Relaxed surfaces of BaCo2Ni7O18 (C2/m)

Miller indices refer to the conventional cell with roughly a = 14.5 Å, b = 8.4 Å, c = 6.4 Å, beta = 104.7°. A slab's termination, or an adsorbate's site, needn't be the most stable one. Unless it was free, the lattice is the bulk crystal's, which may come from another functional.

A (10-1) slab (4 Ba, 8 Co, 28 Ni and 72 O atoms), relaxed in r2SCAN+rVV10+U:
112
Lattice="8.3011 0 0 0 14.4 0 0 0 28.3453" pbc="T T F"
O 0.036 9.059 8.02
O 2.798 9.11 8.002
O 5.568 9.098 7.985
Ni 6.949 10.145 8.608
Ni 1.432 10.168 8.638
Ni 4.174 10.174 8.628
O 1.389 6.824 8.981
O 4.182 6.812 8.965
O 6.976 6.823 8.982
O 2.795 11.248 9.034
O 0.023 11.274 9.015
O 5.585 11.271 9.034
Ni 0.034 7.949 9.523
Co 2.795 7.945 9.499
Co 5.569 7.946 9.494
O 0.031 4.643 9.961
O 2.792 4.626 9.957
O 5.574 4.627 9.957
O 1.407 9.089 10.075
O 4.187 9.098 10.069
O 6.955 9.098 10.065
Ba 6.983 12.99 10.344
Ni 4.183 5.744 10.467
Ni 1.41 5.756 10.493
Ni 6.954 5.758 10.496
O 4.184 2.429 10.998
O 6.945 2.447 10.965
O 1.423 2.457 10.961
O 0.032 6.88 11.045
O 2.801 6.857 11.049
O 5.561 6.862 11.05
Ni 0.034 3.577 11.484
Ni 2.798 3.577 11.498
Ni 5.568 3.577 11.5
O 0.029 0.221 12.033
O 1.418 4.693 12.025
O 4.185 4.702 12.024
O 6.947 4.694 12.026
O 2.828 0.242 12.061
O 5.548 0.239 12.054
Co 1.431 1.407 12.511
Co 6.943 1.419 12.531
Ni 4.18 1.421 12.552
Ba 4.148 8.426 12.702
O 2.812 2.549 13.046
O 0.039 2.572 13.028
O 5.557 2.559 13.052
O 1.416 12.523 13.096
O 4.191 12.539 13.114
O 6.941 12.529 13.086
Ni 0.037 13.657 13.608
Ni 2.803 13.671 13.616
Ni 5.559 13.67 13.636
O 1.409 0.385 14.135
O 4.179 0.4 14.133
O 6.961 0.391 14.145
O 2.81 10.374 14.146
O 0.029 10.365 14.157
O 5.559 10.38 14.155
Ni 1.409 11.495 14.654
Ni 4.188 11.508 14.682
Ni 6.953 11.494 14.675
O 1.407 8.206 15.238
O 6.963 8.216 15.244
O 0.04 12.626 15.176
O 2.791 12.636 15.204
O 5.566 12.642 15.194
O 4.19 8.194 15.262
Ba 8.299 2.338 15.588
Ni 0.03 9.344 15.738
Co 2.793 9.347 15.759
Co 5.582 9.358 15.779
O 1.398 10.526 16.237
O 6.979 10.523 16.229
O 0.035 6.064 16.266
O 2.797 6.071 16.264
O 5.569 6.072 16.265
O 4.18 10.545 16.258
Ni 1.418 7.189 16.79
Ni 4.185 7.188 16.806
Ni 6.949 7.188 16.792
O 1.411 3.903 17.24
O 4.183 3.885 17.245
O 6.952 3.908 17.241
O 0.034 8.336 17.292
O 2.795 8.318 17.325
O 5.574 8.308 17.33
Ni 0.033 5.021 17.823
Ni 2.804 5.007 17.795
Ni 5.561 5.01 17.797
Ba 2.833 12.175 17.947
O 0.037 1.667 18.222
O 2.805 1.667 18.226
O 5.558 1.676 18.215
O 1.424 6.138 18.333
O 4.182 6.123 18.329
O 6.943 6.14 18.333
Co 1.419 2.819 18.797
Ni 4.185 2.817 18.767
Co 6.946 2.82 18.791
O 2.826 3.943 19.308
O 5.54 3.941 19.309
O 0.032 3.953 19.325
O 1.435 13.894 19.257
O 4.174 13.892 19.275
O 6.946 13.917 19.257
Ni 0.024 0.591 19.663
Ni 2.799 0.62 19.683
Ni 5.583 0.597 19.652
O 1.418 1.667 20.305
O 4.187 1.706 20.27
O 6.949 1.655 20.289

A (111) slab (3 Ba, 6 Co, 21 Ni and 54 O atoms), relaxed in r2SCAN+rVV10+U:
84
Lattice="8.3078 0 0 2.9113 10.0842 0 0 0 28.2193" pbc="T T F"
O 3.428 7.716 7.964
O 6.246 7.706 7.962
O 8.989 7.694 7.971
Ni 2.059 6.476 8.292
Co 4.837 6.508 8.257
Ni 7.614 6.476 8.299
O 3.439 5.321 8.397
O 6.232 5.32 8.413
O 8.993 5.333 8.377
O 4.838 9.628 9.405
O 7.61 9.608 9.389
O 10.371 9.627 9.399
Ba 4.836 3.602 9.717
Ni 3.454 8.414 9.673
Ni 6.22 8.414 9.677
Ni 8.989 8.41 9.675
O 4.829 7.195 9.939
O 2.079 7.191 9.954
O 7.602 7.194 9.961
O 6.096 1.468 10.843
O 0.538 1.467 10.871
O 3.291 1.487 10.872
Ni 1.922 0.24 11.131
Co 4.685 0.236 11.123
Ni 7.469 0.251 11.114
O 3.452 9.12 11.408
O 6.197 9.103 11.406
O 9.014 9.094 11.411
O 1.919 3.345 12.371
O 4.664 3.369 12.368
O 7.479 3.357 12.366
Ni 3.297 2.119 12.632
Co 6.081 2.137 12.621
Ni 8.845 2.131 12.615
O 1.922 0.907 12.87
O 4.667 0.909 12.892
O 7.48 0.894 12.868
O 8.846 5.211 13.845
O 3.299 5.227 13.854
O 6.071 5.225 13.864
Ni 1.917 4.003 14.105
Ni 4.688 4.008 14.114
Ni 7.457 4.006 14.11
Ba 8.912 9.048 14.11
O 3.306 2.785 14.365
O 6.068 2.8 14.374
O 8.842 2.787 14.355
O 4.683 7.104 15.349
O 10.246 7.103 15.327
O 7.434 7.117 15.352
Ni 3.308 5.892 15.587
Ni 6.068 5.881 15.604
Co 8.832 5.874 15.599
O 4.686 4.667 15.848
O 1.941 4.643 15.851
O 7.435 4.654 15.853
O 3.32 8.993 16.813
O 6.065 8.975 16.812
O 8.81 9.001 16.809
Ni 4.683 7.771 17.088
Ni 7.444 7.761 17.105
Co 10.228 7.776 17.096
O 3.315 6.525 17.347
O 6.067 6.545 17.348
O 8.818 6.544 17.376
O 1.777 0.817 18.281
O 4.527 0.821 18.265
O 7.311 0.817 18.258
Ba 1.769 4.409 18.503
Ni 3.297 9.681 18.542
Ni 6.063 9.682 18.546
Ni 8.835 9.686 18.545
O 4.679 8.467 18.814
O 7.454 8.469 18.821
O 10.214 8.488 18.831
O 3.166 2.69 19.823
O 5.921 2.678 19.842
O 8.682 2.691 19.806
Ni 4.547 1.535 19.927
Ni 7.299 1.536 19.921
Co 1.768 1.503 19.962
O 5.924 0.318 20.248
O 0.359 0.305 20.257
O 3.177 0.295 20.255

A (001) slab (4 Ba, 8 Co, 28 Ni and 72 O atoms), relaxed in r2SCAN+rVV10+U:
112
Lattice="8.3078 0 0 -0.0134 14.3818 0 0 0 28.3257" pbc="T T F"
Ba 7.685 0.413 8.212
O 2.183 8.318 10.017
O 5.016 8.287 10.034
O 7.749 8.294 10.047
O 0.827 10.723 10.044
O 3.587 10.757 10.035
O 0.856 1.117 10.095
O 3.601 1.128 10.101
O 6.343 1.148 10.083
O 2.213 3.505 10.111
O 4.989 3.511 10.106
O 7.748 3.521 10.111
O 0.794 5.881 10.073
O 3.626 5.874 10.065
O 6.379 5.888 10.089
O 6.368 10.72 10.051
O 2.204 13.127 10.088
O 4.959 13.124 10.071
O 7.773 13.116 10.06
Co 2.212 6.708 10.978
Ni 4.986 6.713 11.013
Ni 7.749 6.71 11.024
Ni 0.828 9.107 10.971
Co 3.601 9.112 10.953
Ni 6.361 9.105 10.998
Ni 2.212 11.506 11.012
Ni 4.977 11.503 11.009
Ni 7.745 11.493 11.02
Ni 3.59 13.902 11.049
Ni 2.223 1.928 11.077
Ni 4.97 1.931 11.057
Co 7.763 1.937 11.095
Ni 0.83 4.322 11.059
Ni 3.599 4.329 11.053
Ni 6.368 4.323 11.062
Ni 0.834 13.895 11.087
Co 6.35 13.888 11.066
O 2.196 9.917 11.949
O 4.991 9.912 11.941
O 2.222 0.31 12.026
O 4.964 0.324 12.03
O 0.858 2.724 12.039
O 3.6 2.703 12.021
O 6.339 2.725 12.049
O 2.221 5.113 11.992
O 4.977 5.125 11.999
O 7.752 5.125 12.005
O 0.816 7.539 11.965
O 3.621 7.51 11.951
O 6.362 7.531 11.965
O 7.747 9.924 11.953
O 0.822 12.293 11.992
O 3.594 12.297 11.975
O 6.365 12.273 11.986
O 7.78 0.295 12.051
Ba 2.318 8.272 14.096
Ba 6.43 1.057 14.23
O 0.995 4.204 16.321
O 3.77 4.204 16.326
O 6.526 4.216 16.334
O 2.408 6.604 16.277
O 5.147 6.627 16.305
O 7.889 6.605 16.287
O 0.967 9.034 16.275
O 3.783 9.005 16.296
O 6.525 9.019 16.299
O 2.369 11.438 16.34
O 7.912 11.418 16.334
O 2.385 1.799 16.36
O 5.127 1.819 16.375
O 7.931 1.79 16.361
O 5.14 11.414 16.35
O 0.987 13.787 16.373
O 3.743 13.799 16.385
O 6.538 13.794 16.377
Co 0.984 7.392 17.23
Ni 6.524 7.401 17.248
Ni 7.899 9.816 17.239
Ni 2.386 0.224 17.328
Ni 0.998 2.619 17.302
Ni 3.761 2.616 17.312
Co 6.535 2.621 17.348
Ni 2.379 5.006 17.263
Ni 5.148 5 17.273
Ni 7.917 5.007 17.267
Ni 3.777 7.398 17.268
Co 2.384 9.823 17.26
Ni 5.144 9.809 17.277
Ni 0.988 12.218 17.305
Ni 3.757 12.208 17.316
Ni 6.522 12.205 17.314
Co 5.146 0.217 17.373
Ni 7.919 0.223 17.355
O 2.369 3.441 18.236
O 0.999 5.808 18.215
O 3.758 5.818 18.22
O 6.535 5.824 18.214
O 2.404 8.181 18.243
O 5.147 8.201 18.225
O 7.891 8.213 18.231
O 6.53 10.584 18.238
O 0.999 1.035 18.279
O 3.731 1.042 18.292
O 6.564 1.012 18.309
O 7.953 3.448 18.253
O 5.122 3.455 18.261
O 0.961 10.595 18.266
O 3.774 10.587 18.254
O 2.366 12.991 18.275
O 5.147 12.954 18.29
O 7.907 12.988 18.282
Ba 1.062 8.916 20.114

A (11-1) slab (3 Ba, 6 Co, 21 Ni and 54 O atoms), relaxed in r2SCAN+rVV10+U:
84
Lattice="8.3078 0 0 2.9247 9.0105 0 0 0 31.6529" pbc="T T F"
O 4.999 8.113 7.926
O 7.754 8.113 7.941
O 10.507 8.13 7.928
Co 3.601 8.036 9.015
Ni 6.373 8.068 9.064
Ni 9.13 8.073 9.062
O 3.594 6.308 9.561
O 6.377 6.303 9.576
O 9.142 6.312 9.572
O 4.98 8.226 10.343
O 7.754 8.228 10.335
O 10.524 8.22 10.349
Ni 2.216 6.416 10.794
Ni 4.99 6.41 10.794
Ni 7.755 6.435 10.809
O 4.956 4.61 11.242
O 7.792 4.619 11.246
O 2.226 4.611 11.267
O 6.364 6.535 12.037
O 3.606 6.536 12.062
O 9.147 6.526 12.056
Ba 0.653 0.257 12.351
Ni 3.603 4.717 12.496
Co 6.376 4.697 12.463
Ni 9.146 4.728 12.492
O 3.596 2.903 12.917
O 6.369 2.865 12.923
O 9.171 2.899 12.916
O 7.778 4.824 13.737
O 2.226 4.805 13.76
O 4.979 4.787 13.755
Ni 4.995 2.969 14.143
Ni 2.225 3.006 14.174
Co 7.759 2.992 14.166
O 7.757 1.144 14.6
O 2.209 1.162 14.558
O 4.998 1.155 14.587
O 3.608 3.061 15.41
O 6.349 3.078 15.423
O 9.164 3.075 15.434
Ni 0.838 1.256 15.826
Ni 3.616 1.255 15.815
Ni 6.368 1.257 15.838
Ba 6.454 5.761 15.826
O 3.744 8.446 16.219
O 6.559 8.444 16.23
O 9.3 8.461 16.243
O 7.774 1.35 17.095
O 2.227 1.367 17.053
O 4.985 1.356 17.066
Co 5.149 8.53 17.487
Ni 10.683 8.515 17.479
Ni 7.913 8.553 17.51
O 2.374 6.717 17.893
O 5.13 6.698 17.916
O 7.929 6.735 17.898
O 3.737 8.623 18.737
O 9.312 8.619 18.736
O 6.539 8.657 18.73
Ni 3.762 6.794 19.161
Co 6.532 6.825 19.19
Ni 9.305 6.805 19.157
Ba 1.022 2.254 19.302
O 3.761 4.995 19.596
O 6.544 4.987 19.616
O 9.302 4.986 19.591
O 2.374 6.911 20.386
O 5.116 6.903 20.407
O 7.951 6.912 20.411
Ni 5.153 5.087 20.844
Ni 2.384 5.106 20.859
Ni 7.918 5.112 20.859
O 2.384 3.302 21.304
O 5.154 3.293 21.318
O 7.928 3.296 21.31
O 3.766 5.21 22.081
O 6.531 5.218 22.077
O 9.314 5.214 22.092
Ni 3.778 3.449 22.591
Ni 6.535 3.454 22.589
Co 9.307 3.485 22.638
O 2.401 3.392 23.725
O 5.154 3.409 23.712
O 7.909 3.409 23.727

A (110) slab (2 Ba, 4 Co, 14 Ni and 36 O atoms), relaxed in r2SCAN+rVV10+U with the first 19 atoms held:
56
Lattice="6.4233 0 0 1.5985 8.1526 0 0 0 29.0879" pbc="T T F"
O 5.136 0.954 12.672
O 5.671 3.677 12.694
O 6.195 6.385 12.676
Ni 6.423 2.113 13.358
Ni 6.958 4.829 13.36
Ni 7.487 7.55 13.355
O 0.752 0.549 14.021
O 1.287 3.272 14.043
O 1.827 5.993 14.039
O 5.671 2.285 15.048
O 6.718 7.674 15.045
O 6.214 4.977 15.051
Co 6.423 0.711 15.728
Ni 6.958 3.423 15.737
Ni 7.51 6.127 15.732
O 1.304 1.883 16.441
O 1.827 4.579 16.43
O 2.369 7.272 16.409
Ba 3.212 0 16.93
O 5.633 6.521 7.944
O 4.571 1.061 7.962
O 5.047 3.758 7.977
Ni 5.757 2.219 8.624
Co 6.264 4.969 8.607
Ni 6.791 7.677 8.638
O 0.701 3.371 9.208
O 0.149 0.659 9.253
O 1.228 6.108 9.262
Ba 3.139 4.204 9.722
O 5.09 2.355 10.31
O 5.626 5.109 10.308
O 6.154 7.811 10.329
Ni 5.878 0.805 10.975
Co 6.404 3.52 10.98
Ni 6.92 6.252 10.979
O 0.744 1.946 11.655
O 1.288 4.705 11.66
O 1.798 7.402 11.653
O 5.644 0.879 17.443
O 6.183 3.579 17.421
O 6.71 6.274 17.41
Ni 0.482 2.031 18.134
Ni 1.035 4.733 18.126
Co 1.58 7.446 18.136
O 1.264 0.485 18.837
O 1.773 3.182 18.826
O 2.316 5.874 18.841
O 6.152 2.176 19.809
O 6.692 4.89 19.799
O 7.218 7.604 19.831
Ni 0.517 0.605 20.487
Ni 1.054 3.326 20.482
Ni 1.583 6.043 20.486
O 1.621 1.809 21.236
O 2.144 4.513 21.243
O 2.695 7.237 21.222

A (20-1) slab (4 Ba, 8 Co, 28 Ni and 72 O atoms), relaxed in r2SCAN+rVV10+U:
112
Lattice="9.4733 0 0 -2.1994 14.9239 0 0 0 26.3857" pbc="T T F"
O 6.722 4.38 8.724
O 7.909 6.913 8.692
O -0.378 9.432 8.733
O 0.881 11.916 8.699
O 2.126 14.378 8.717
O 7.707 0.84 8.848
O 5.522 1.922 8.786
O 8.874 3.372 8.803
Ni 8.441 5.134 8.838
O 0.585 5.896 8.78
Ni 0.152 7.622 8.846
O 1.781 8.38 8.766
O 3.013 10.837 8.804
Ni 6.029 0.139 8.906
Ni 7.271 2.64 8.908
Ni 1.369 10.099 8.858
Ni 2.61 12.562 8.879
O 4.301 13.308 8.862
Ba 6.801 13.654 9.526
O 3.409 1.457 10.526
O 4.602 3.88 10.55
O 5.788 6.398 10.51
Co 7.51 7.121 10.521
O 7.004 8.926 10.492
Ni -0.752 9.601 10.538
O -1.294 11.392 10.473
Co 0.464 12.085 10.528
O -0.08 13.9 10.474
Co 1.693 14.579 10.543
Ni 5.137 2.115 10.594
Co 6.325 4.609 10.554
O 8.074 5.314 10.589
O -0.219 7.834 10.6
O 0.983 10.297 10.611
O 2.215 12.77 10.626
O 5.647 0.314 10.653
O 6.867 2.797 10.656
O 1.307 0.921 12.225
O 4.945 8.359 12.249
O 6.146 10.856 12.224
O 7.326 13.357 12.189
Ni 3.047 1.598 12.328
O 2.561 3.379 12.273
Ni 4.284 4.068 12.345
O 3.751 5.851 12.269
Ni 5.458 6.577 12.305
Ni 6.657 9.073 12.305
Ni -1.623 11.553 12.303
Ni -0.413 14.059 12.289
O 4.777 2.275 12.423
O 5.998 4.791 12.428
O 7.174 7.289 12.395
O -1.098 9.786 12.376
O 0.094 12.269 12.388
O 1.315 14.719 12.408
Ba 8.649 5.167 13.126
Ba 2.603 12.435 13.259
O 8.674 0.404 13.962
O 0.463 2.884 13.978
O 1.684 5.334 13.997
O 2.876 7.816 14.01
O 4.078 10.314 13.99
O 5.254 12.811 13.957
Ni 6.968 13.534 14.041
Ni 0.931 1.081 14.058
Ni 2.192 3.543 14.096
Ni 3.402 6.049 14.083
Ni 4.595 8.529 14.081
O 6.307 9.243 14.137
Ni 5.794 11.025 14.081
O 7.501 11.752 14.117
O -0.782 14.223 14.113
O 2.671 1.757 14.161
O 3.926 4.245 14.197
O 5.106 6.747 14.161
O 7.805 2.365 15.733
O 4.385 14.805 15.729
Ni 8.314 0.563 15.792
Co 0.086 3.024 15.843
O -0.437 4.833 15.76
O 0.795 7.305 15.775
Ni 2.531 8.001 15.848
O 1.998 9.768 15.786
O 3.178 12.288 15.796
Co 4.927 12.994 15.831
O 6.65 13.722 15.836
O 0.569 1.221 15.86
O 1.859 3.702 15.912
Co 1.315 5.517 15.858
O 3.073 6.21 15.913
O 4.248 8.677 15.894
Co 3.741 10.481 15.865
O 5.464 11.204 15.876
Ba 4.451 3.949 16.859
Ni 6.181 0.038 17.478
O 5.745 1.838 17.537
Ni 7.422 2.54 17.48
O 6.951 4.294 17.523
Ni 8.642 5.04 17.507
Ni 0.41 7.503 17.528
Ni 1.627 9.98 17.54
Ni 2.811 12.469 17.547
O 7.929 0.757 17.6
O 8.239 6.765 17.582
O -0.003 9.222 17.62
O 1.194 11.707 17.606
O 2.378 14.231 17.583
O -0.348 3.224 17.669
O 0.898 5.686 17.686
O 2.157 8.17 17.653
O 3.343 10.689 17.694
O 4.53 13.222 17.662

A (100) slab (2 Ba, 4 Co, 14 Ni and 36 O atoms), relaxed in r2SCAN+rVV10+U:
56
Lattice="6.4233 0 0 0 8.3011 0 0 0 29.4777" pbc="T T F"
O 5.003 0 7.943
O 5.014 2.761 7.933
O 5.014 5.54 7.933
Ni 4.391 1.379 8.893
Ni 4.4 4.151 8.873
Ni 4.391 6.922 8.893
O 3.528 2.772 9.842
O 3.528 5.529 9.842
O 3.572 0 9.867
O 5.602 1.371 10.233
O 5.608 4.151 10.218
O 5.602 6.93 10.233
Ni 4.834 0 11.229
Co 4.835 2.754 11.222
Ba 1.67 4.151 11.219
Co 4.835 5.547 11.222
O 4.084 1.367 12.23
O 4.072 4.151 12.247
O 4.084 6.934 12.23
O 6.124 0 12.585
O 6.14 2.771 12.601
O 6.14 5.53 12.601
Ni 5.364 1.381 13.568
Ni 5.346 4.151 13.581
Ni 5.364 6.92 13.568
O 4.614 0 14.553
O 4.599 2.763 14.555
O 4.599 5.538 14.555
O 0.226 1.388 14.923
O 0.211 4.151 14.925
O 0.226 6.913 14.923
Ni 5.902 0 15.896
Ni 5.884 2.769 15.91
Ni 5.884 5.532 15.91
O 5.108 1.379 16.876
O 5.124 4.151 16.892
O 5.108 6.922 16.876
O 0.753 0 17.231
O 0.741 2.783 17.247
O 0.741 5.518 17.247
Ni 6.414 4.151 18.249
Ba 3.155 0 18.259
Co 6.413 1.397 18.255
Co 6.413 6.905 18.255
O 5.646 2.779 19.245
O 5.646 5.522 19.245
O 5.64 0 19.26
O 1.297 1.379 19.636
O 1.253 4.151 19.61
O 1.297 6.922 19.636
Ni 0.425 0 20.604
Ni 0.434 2.771 20.585
Ni 0.434 5.53 20.585
O 6.234 1.389 21.544
O 6.246 4.151 21.535
O 6.234 6.912 21.544

A (11-2) slab (4 Ba, 8 Co, 28 Ni and 72 O atoms), relaxed in r2SCAN+rVV10+U with the first 43 atoms held:
112
Lattice="8.3078 0 0 -1.2225 15.0355 0 0 0 29.22" pbc="T T F"
O 2.227 2.72 12.326
O 4.974 2.71 12.334
O 7.788 2.743 12.332
O -0.409 11.881 12.905
O 2.409 11.881 12.895
O 5.153 11.882 12.92
Ni -0.385 13.728 13.112
Ni 2.383 13.729 13.109
Ni 5.155 13.726 13.115
O 0.862 0.538 13.319
O 3.607 0.537 13.305
O 6.352 0.538 13.329
O 0.973 9.676 13.893
O 3.787 9.709 13.891
O 6.534 9.7 13.899
Co 0.991 11.559 14.106
Ni 3.775 11.563 14.131
Ni 6.534 11.551 14.112
O 1.005 13.42 14.306
O 3.764 13.405 14.319
O 6.538 13.399 14.314
Ba 6.454 2.941 14.61
O -0.386 7.512 14.901
O 2.372 7.497 14.914
O 5.147 7.518 14.906
Ni -0.398 9.355 15.089
Co 2.387 9.359 15.114
Ni 5.151 9.366 15.108
O -0.409 11.209 15.329
O 2.405 11.242 15.327
O 5.152 11.218 15.321
O 0.993 5.345 15.915
O 3.738 5.344 15.901
O 6.556 5.344 15.891
Ni 0.994 7.189 16.111
Ni 3.762 7.19 16.108
Ni 6.531 7.192 16.105
O 0.969 9.036 16.325
O 3.787 9.036 16.315
O 6.532 9.035 16.3
O 5.12 3.139 16.888
O 2.373 3.163 16.894
O 7.934 3.172 16.886
O 5.036 7.835 7.967
O -0.522 7.912 8.008
O 2.235 7.862 7.971
Ba 7.684 1.061 8.85
O 0.855 5.527 8.863
O 3.624 5.545 8.866
O 6.396 5.532 8.882
Ni 0.864 7.389 8.995
Co 3.646 7.366 8.975
Ni 6.398 7.396 9.023
O 2.23 3.344 9.903
O 4.98 3.356 9.893
O 7.787 3.352 9.867
Ni 2.247 5.22 10.054
Ni 5.006 5.232 10.077
Ni 7.771 5.236 10.071
O 5.013 7.066 10.239
O -0.506 7.061 10.294
O 2.248 7.056 10.255
O 0.861 1.198 10.883
O 3.609 1.188 10.906
O 6.351 1.164 10.889
Ni 3.611 3.05 11.106
Ni 0.856 3.061 11.129
Co 6.371 3.067 11.109
O 0.856 4.915 11.294
O 3.611 4.904 11.281
O 6.394 4.926 11.284
O 3.773 14.046 11.913
O 6.542 14.041 11.91
O 0.993 14.058 11.904
Ni 2.232 0.862 12.118
Ni 4.979 0.852 12.104
Co 7.769 0.859 12.13
Ba 1.057 7.344 12.618
Ba -0.181 13.488 16.762
Ni -0.396 5.016 17.132
Ni 2.381 5.004 17.11
Co 5.139 5.02 17.127
O -0.392 6.867 17.309
O 2.372 6.862 17.303
O 5.153 6.896 17.284
O 0.996 0.942 17.906
O 3.756 0.944 17.915
O 6.541 0.933 17.923
Ni 0.996 2.823 18.097
Ni 3.759 2.819 18.094
Co 6.53 2.828 18.125
O 0.992 4.655 18.315
O 3.737 4.657 18.309
O 6.548 4.687 18.31
O 1.156 13.824 18.994
O 3.928 13.808 19.001
O 6.709 13.811 18.994
Ni 5.149 0.643 19.113
Ni 2.383 0.657 19.139
Ni 7.916 0.658 19.137
O 2.373 2.5 19.292
O 5.12 2.481 19.301
O 7.943 2.489 19.309
Ni 5.307 13.575 20.248
O 1.002 0.363 20.346
O 3.764 0.358 20.331
O 6.532 0.362 20.329
Co -0.227 13.593 20.321
Ni 2.556 13.572 20.251
O 1.173 13.159 21.311
O 3.93 13.191 21.308
O 6.685 13.182 21.321

A (110) slab (4 Ba, 8 Co, 28 Ni and 72 O atoms), relaxed in r2SCAN+rVV10+U:
112
Lattice="8.3078 0 0 -2.4718 12.6066 0 0 0 30.0895" pbc="T T F"
O 0.72 1.11 8.427
O 3.466 1.103 8.443
O 6.217 1.122 8.438
O -0.535 7.323 8.464
O 2.238 7.318 8.456
O 4.975 7.344 8.469
Ni 2.088 0.207 9.126
Ni 4.851 0.212 9.13
Co 7.622 0.269 9.133
Ni 3.599 6.384 9.143
Co 6.388 6.375 9.131
Ni 0.834 6.423 9.152
O 0.997 11.679 9.736
O 3.773 11.689 9.744
O -0.52 5.301 9.782
O 2.22 5.302 9.775
O 4.985 5.284 9.764
O -1.781 11.683 9.751
Ba 5.14 9.387 10.035
O 0.842 7.071 10.844
O 3.631 7.073 10.83
O 6.385 7.054 10.827
O 2.085 0.806 10.855
O 4.84 0.809 10.865
O 7.628 0.826 10.859
Ni -0.535 5.999 11.485
Ni 2.229 6.001 11.479
Ni 5.003 5.977 11.483
Ni 0.996 12.322 11.458
Ni -1.773 12.359 11.48
Ni 3.762 12.363 11.484
O 0.851 4.946 12.129
O 3.612 4.944 12.122
O 6.388 4.939 12.146
O -0.401 11.256 12.111
O 2.392 11.264 12.091
O 5.146 11.265 12.12
O 0.7 0.419 13.227
O 3.439 0.416 13.197
O 6.254 0.435 13.216
O -0.535 6.717 13.223
O 2.204 6.74 13.203
O 5.026 6.736 13.194
Co 3.622 5.668 13.847
Ni -0.397 11.938 13.845
Co 2.388 11.958 13.844
Ni 0.839 5.638 13.852
Ni 6.392 5.665 13.856
Ni 5.15 11.967 13.86
O -0.54 4.593 14.512
O 2.214 4.579 14.494
O 5.023 4.598 14.524
O -1.778 10.897 14.519
O 0.976 10.88 14.497
O 3.784 10.89 14.529
Ba 3.597 2.354 14.953
Ba 2.252 8.626 15.137
O 2.066 0.09 15.561
O 4.873 0.1 15.592
O 7.627 0.083 15.57
O 0.826 6.382 15.565
O 3.635 6.401 15.596
O 6.39 6.387 15.577
Ni -0.542 5.316 16.234
Co 2.227 5.312 16.243
Ni 5.01 5.343 16.238
Ni -1.772 11.62 16.23
Co 0.99 11.629 16.246
Ni 3.775 11.649 16.244
O 0.823 4.245 16.895
O 3.645 4.24 16.886
O 6.385 4.263 16.867
O -0.404 10.545 16.873
O 2.41 10.564 16.893
O 5.149 10.561 16.863
O -0.539 6.041 17.944
O 2.238 6.037 17.968
O 4.999 6.035 17.961
O -1.768 12.322 17.969
O 0.986 12.323 17.999
O 3.778 12.331 17.979
Ni 0.847 5.003 18.607
Ni 3.621 4.98 18.611
Ni 6.385 4.982 18.605
Ni -0.385 11.223 18.605
Ni 5.151 11.228 18.609
Ni 2.382 11.265 18.632
O 5.008 3.909 19.245
O -1.779 10.154 19.23
O 1.009 10.171 19.225
O 3.765 10.174 19.235
O -0.536 3.926 19.262
O 2.218 3.907 19.26
Ba 0.709 1.593 20.054
O 0.864 5.696 20.325
O 3.629 5.679 20.315
O 6.37 5.68 20.308
O -0.395 11.898 20.345
O 5.158 11.904 20.339
O 2.38 11.908 20.354
Ni 2.251 4.596 20.947
Ni 5.015 4.557 20.938
Co -0.539 4.605 20.959
Co -1.773 10.711 20.956
Ni 0.999 10.769 20.96
Ni 3.761 10.774 20.964
O 0.875 3.637 21.621
O 3.612 3.663 21.633
O 6.384 3.657 21.626
O 2.383 9.877 21.646
O -0.367 9.859 21.651
O 5.13 9.87 21.663
